Relaxed structures: P63/mmc Zr3Al3C5(0001) on Pm-3m BaSnO3(100)

5 cells of Zr3Al3C5(0001) on 3 of BaSnO3(100), with [1-100] along [011]; the film is strained by +4.6% and +0.7% in the plane and −1.3% along its normal. The learned potential PET-MAD placed the film on the substrate, for up to three pairs of terminations. DFT then relaxed up to 6 Å on each side of the interface, with the rest of the substrate held and the rest of the film rigid, and the same atoms of each slab alone.

The interface (15 Al, 15 Ba, 25 C, 45 O, 15 Sn and 15 Zr atoms), relaxed in r2SCAN+rVV10:
130
Lattice="4.1233 4.1233 0 -8.2465 4.1233 0 0 0 46.08" pbc="T T F"
O -2.065 2.06 6.765
O 2.059 2.06 6.765
O -2.065 6.183 6.765
Ba -8.245 4.122 6.889
Ba -4.122 4.122 6.889
Ba 0.001 4.122 6.889
Sn -2.063 2.059 8.804
O 0 2.06 8.825
Sn 2.06 2.059 8.804
O -6.184 4.122 8.825
O -2.061 4.122 8.825
O 2.062 4.122 8.825
O -4.123 6.183 8.825
Sn -2.063 6.183 8.804
O 0 6.183 8.825
O -2.063 2.062 10.874
O 2.061 2.062 10.874
Ba -4.126 4.12 10.903
Ba -0.002 4.12 10.903
Ba 4.121 4.12 10.903
O -2.063 6.185 10.874
O -4.123 2.062 12.938
Sn -2.062 2.062 12.938
O 0 2.062 12.938
Sn 2.062 2.062 12.938
O -6.185 4.123 12.938
O -2.062 4.123 12.938
O 2.062 4.123 12.938
O -4.123 6.185 12.938
Sn -2.062 6.185 12.938
Ba 0 0 14.999
O -2.062 2.062 14.999
O 2.062 2.062 14.999
Ba -4.123 4.123 14.999
Ba 0 4.123 14.999
O -2.062 6.185 14.999
O -4.123 2.062 17.061
Sn -2.062 2.062 17.061
O 0 2.062 17.061
Sn 2.062 2.062 17.061
O -6.185 4.123 17.061
O -2.062 4.123 17.061
O 2.062 4.123 17.061
O -4.123 6.185 17.061
Sn -2.062 6.185 17.061
Ba 0 0 19.123
O -2.062 2.062 19.123
O 2.062 2.062 19.123
Ba -4.123 4.123 19.123
Ba 0 4.123 19.123
O -2.062 6.185 19.123
O -4.139 2.074 21.143
Sn -2.085 2.065 21.193
O -2.047 4.116 21.224
O 2.061 4.126 21.236
Sn -6.177 6.184 21.194
O -4.108 6.152 21.216
Sn -2.053 6.169 21.176
O -0.008 2.043 21.311
O -6.199 4.114 21.311
Ba 0.01 4.102 23.131
O -2.381 2.131 23.309
Ba -4.188 4.165 23.259
O -1.969 6.07 23.343
O -6.011 6.269 23.328
Ba -4.079 8.168 23.261
O -0.098 1.969 24.773
Sn -2.029 2.155 25.305
Sn 1.85 2.161 25.334
Sn -1.913 6.052 25.373
O -6.479 3.897 25.536
O -4.069 2.57 25.627
O -1.335 4.084 25.634
O 1.985 4.281 25.624
O -3.866 5.707 25.633
Al -6.702 4.59 27.217
Al 2.204 4.322 27.449
Al -3.816 5.979 27.414
Al -4.257 2.789 27.455
Al -1.025 3.775 27.452
C -2.317 2.218 27.901
C -1.709 5.645 27.997
C -4.169 7.894 28.123
C -4.935 4.564 28.247
C 0.767 3.181 28.285
Zr -0.454 1.706 29.583
Zr -6.288 3.3 29.706
Zr -3.029 4.205 29.699
Zr 0.343 4.957 29.719
Zr -5.533 6.623 29.672
C -4.361 2.786 30.916
C -1.075 3.619 30.898
C 2.217 4.435 30.913
C -6.87 5.241 30.908
C -3.565 6.051 30.922
Zr -2.435 2.234 32.277
Zr 0.843 3.054 32.301
Zr -4.938 4.711 32.305
Zr -1.626 5.528 32.303
Zr -4.118 8.007 32.28
C -0.521 1.688 33.668
C -6.293 3.338 33.668
C -2.995 4.162 33.668
C 0.304 4.987 33.668
C -5.469 6.636 33.668
Zr -4.376 2.78 34.896
Zr -1.077 3.605 34.896
Zr 2.221 4.43 34.896
Zr -6.85 5.255 34.896
Zr -3.551 6.079 34.896
C -2.439 2.247 36.315
C 0.86 3.072 36.315
C -4.913 4.721 36.315
C -1.614 5.545 36.315
C -4.088 8.019 36.315
Al -0.515 1.698 37.174
Al -6.287 3.347 37.174
Al -2.989 4.172 37.174
Al 0.31 4.997 37.174
Al -5.463 6.646 37.174
C -0.527 1.691 39.139
C -6.3 3.34 39.139
C -3.001 4.165 39.139
C 0.298 4.99 39.139
C -5.475 6.639 39.139
Al -2.431 2.262 39.308
Al 0.868 3.087 39.308
Al -4.905 4.736 39.308
Al -1.606 5.56 39.308
Al -4.08 8.034 39.308

The strained slab of P63/mmc Zr3Al3C5(0001) alone (15 Al, 25 C and 15 Zr atoms), relaxed in r2SCAN+rVV10:
55
Lattice="4.1233 4.1233 0 -8.2465 4.1233 0 0 0 25.6" pbc="T T F"
Al -4.409 2.738 6.901
Al -1.109 3.563 6.901
Al 2.188 4.388 6.901
Al -6.882 5.212 6.901
Al -3.584 6.037 6.901
C -2.494 2.18 7.355
C 0.804 3.003 7.355
C -4.968 4.653 7.355
C -1.67 5.478 7.355
C -4.144 7.952 7.355
Zr -0.534 1.662 9.108
Zr -6.306 3.311 9.108
Zr -3.008 4.136 9.108
Zr 0.291 4.96 9.108
Zr -5.482 6.609 9.108
C -4.394 2.752 10.276
C -1.095 3.577 10.276
C 2.203 4.402 10.276
C -6.868 5.226 10.276
C -3.57 6.051 10.276
Zr -2.469 2.202 11.668
Zr 0.83 3.027 11.668
Zr -4.942 4.676 11.668
Zr -1.644 5.5 11.668
Zr -4.118 7.974 11.668
C -0.542 1.662 13.041
C -6.315 3.311 13.041
C -3.016 4.136 13.041
C 0.282 4.96 13.041
C -5.49 6.61 13.041
Zr -4.397 2.754 14.269
Zr -1.099 3.578 14.269
Zr 2.2 4.403 14.269
Zr -6.871 5.228 14.269
Zr -3.573 6.052 14.269
C -2.461 2.22 15.688
C 0.838 3.045 15.688
C -4.935 4.694 15.688
C -1.636 5.519 15.688
C -4.11 7.993 15.688
Al -0.536 1.671 16.547
Al -6.309 3.321 16.547
Al -3.01 4.145 16.547
Al 0.288 4.97 16.547
Al -5.484 6.619 16.547
C -0.549 1.664 18.513
C -6.321 3.313 18.513
C -3.023 4.138 18.513
C 0.276 4.963 18.513
C -5.497 6.612 18.513
Al -2.452 2.235 18.681
Al 0.846 3.06 18.681
Al -4.926 4.709 18.681
Al -1.628 5.534 18.681
Al -4.102 8.008 18.681

The interface (15 Al, 15 Ba, 25 C, 45 O, 15 Sn and 15 Zr atoms), relaxed in r2SCAN+rVV10:
130
Lattice="4.1233 4.1233 0 -8.2465 4.1233 0 0 0 46.08" pbc="T T F"
O -2.065 2.06 6.733
O 2.059 2.06 6.733
O -2.065 6.183 6.733
Ba -8.245 4.122 6.857
Ba -4.122 4.122 6.857
Ba 0.001 4.122 6.857
Sn -2.063 2.059 8.772
O 0 2.06 8.794
Sn 2.06 2.059 8.772
O -6.184 4.122 8.794
O -2.061 4.122 8.794
O 2.062 4.122 8.794
O -4.123 6.183 8.794
Sn -2.063 6.183 8.772
O 0 6.183 8.794
O -2.063 2.062 10.843
O 2.061 2.062 10.843
O -2.063 6.185 10.843
Ba -4.126 4.12 10.872
Ba -0.002 4.12 10.872
Ba 4.121 4.12 10.872
O -4.123 2.062 12.906
Sn -2.062 2.062 12.906
O 0 2.062 12.906
Sn 2.062 2.062 12.906
O -6.185 4.123 12.906
O -2.062 4.123 12.906
O 2.062 4.123 12.906
O -4.123 6.185 12.906
Sn -2.062 6.185 12.906
Ba 0 0 14.968
O -2.062 2.062 14.968
O 2.062 2.062 14.968
Ba -4.123 4.123 14.968
Ba 0 4.123 14.968
O -2.062 6.185 14.968
O -4.123 2.062 17.03
Sn -2.062 2.062 17.03
O 0 2.062 17.03
Sn 2.062 2.062 17.03
O -6.185 4.123 17.03
O -2.062 4.123 17.03
O 2.062 4.123 17.03
O -4.123 6.185 17.03
Sn -2.062 6.185 17.03
Ba 0 0 19.091
O -2.062 2.062 19.091
O 2.062 2.062 19.091
Ba -4.123 4.123 19.091
Ba 0 4.123 19.091
O -2.062 6.185 19.091
Sn -2.059 2.049 21.148
O -0.011 2.089 21.117
Sn 2.05 2.064 21.148
O -6.2 4.132 21.105
O 2.09 4.112 21.118
O 0.01 6.169 21.105
O -2.068 4.123 21.212
O -4.124 6.178 21.212
Sn -2.054 6.192 21.158
O -2.058 1.896 23.222
O 1.895 2.064 23.222
Ba -4.14 4.105 23.211
Ba -0.025 4.156 23.18
O -1.918 6.327 23.219
Ba -4.091 8.222 23.179
O -2.127 4.114 24.899
O -4.132 6.12 24.894
Sn -2.006 2.094 25.26
Sn 2.095 2.115 25.259
Sn -2.135 6.113 25.271
O 0.023 2.543 25.38
O 2.547 4.145 25.381
O -6.219 4.158 25.449
O 0.037 6.143 25.451
Al -0.219 2.981 27.247
Al 2.993 3.893 27.247
Al -3.848 2.12 27.345
Al -6.114 4.39 27.344
C -1.8 1.673 27.57
C 1.678 2.317 27.57
C -3.446 7.241 27.746
C -0.995 4.789 27.752
C -4.296 3.942 27.855
Al -2.927 5.304 27.903
Al -1.767 1.631 29.563
Al 1.643 2.347 29.561
Al -0.882 4.808 29.696
Al -3.426 7.353 29.692
Al -4.297 3.939 29.756
C -0.353 2.899 30.472
C 2.909 3.763 30.47
C -2.864 5.374 30.492
C -3.67 2.064 30.557
C -6.173 4.569 30.555
Zr 0.157 0.984 31.906
Zr -2.321 3.427 31.944
Zr 1.004 4.261 31.907
Zr -4.8 5.905 31.942
Zr -1.507 6.718 31.963
C -1.764 1.52 33.214
C 1.534 2.345 33.214
C -4.238 3.994 33.214
C -0.939 4.819 33.214
C -3.413 7.293 33.214
Zr -3.686 2.07 34.583
Zr -0.387 2.895 34.583
Zr 2.912 3.719 34.583
Zr -6.16 4.544 34.583
Zr -2.861 5.369 34.583
C 0.161 0.971 35.971
C -2.313 3.445 35.971
C 0.985 4.269 35.971
C -4.787 5.919 35.971
C -1.489 6.743 35.971
Zr -1.755 1.53 37.144
Zr 1.544 2.354 37.144
Zr -4.229 4.004 37.144
Zr -0.93 4.828 37.144
Zr -3.404 7.302 37.144
C -3.708 2.051 38.932
C -0.409 2.876 38.932
C 2.889 3.701 38.932
C -6.182 4.525 38.932
C -2.883 5.35 38.932
Al 0.153 0.964 39.327
Al -2.321 3.438 39.327
Al 0.978 4.262 39.327
Al -4.795 5.912 39.327
Al -1.496 6.736 39.327

The strained slab of P63/mmc Zr3Al3C5(0001) alone (15 Al, 25 C and 15 Zr atoms), relaxed in r2SCAN+rVV10:
55
Lattice="4.1233 4.1233 0 -8.2465 4.1233 0 0 0 25.6" pbc="T T F"
Al -3.668 2.092 6.9
Al -0.369 2.916 6.9
Al 2.93 3.741 6.9
Al -6.141 4.566 6.9
Al -2.843 5.391 6.9
C -1.771 1.519 7.065
C 1.528 2.344 7.065
C -4.244 3.993 7.065
C -0.946 4.817 7.065
C -3.42 7.292 7.065
Al -1.755 1.53 9.03
Al 1.544 2.355 9.03
Al -4.228 4.004 9.03
Al -0.93 4.829 9.03
Al -3.404 7.303 9.03
C -3.685 2.075 9.897
C -0.387 2.9 9.897
C 2.912 3.725 9.897
C -6.159 4.549 9.897
C -2.861 5.374 9.897
Zr 0.153 0.954 11.31
Zr -2.321 3.428 11.31
Zr 0.977 4.252 11.31
Zr -4.795 5.902 11.31
Zr -1.496 6.726 11.31
C -1.766 1.514 12.596
C 1.532 2.338 12.596
C -4.24 3.988 12.596
C -0.941 4.812 12.596
C -3.415 7.286 12.596
Zr -3.688 2.063 13.965
Zr -0.389 2.888 13.965
Zr 2.909 3.713 13.965
Zr -6.162 4.537 13.965
Zr -2.863 5.362 13.965
C 0.159 0.964 15.353
C -2.315 3.438 15.353
C 0.983 4.263 15.353
C -4.789 5.912 15.353
C -1.491 6.737 15.353
Zr -1.757 1.523 16.526
Zr 1.542 2.348 16.526
Zr -4.231 3.997 16.526
Zr -0.932 4.822 16.526
Zr -3.406 7.296 16.526
C -3.71 2.045 18.314
C -0.411 2.87 18.314
C 2.887 3.694 18.314
C -6.184 4.519 18.314
C -2.885 5.344 18.314
Al 0.151 0.957 18.708
Al -2.323 3.431 18.708
Al 0.976 4.256 18.708
Al -4.797 5.905 18.708
Al -1.498 6.73 18.708
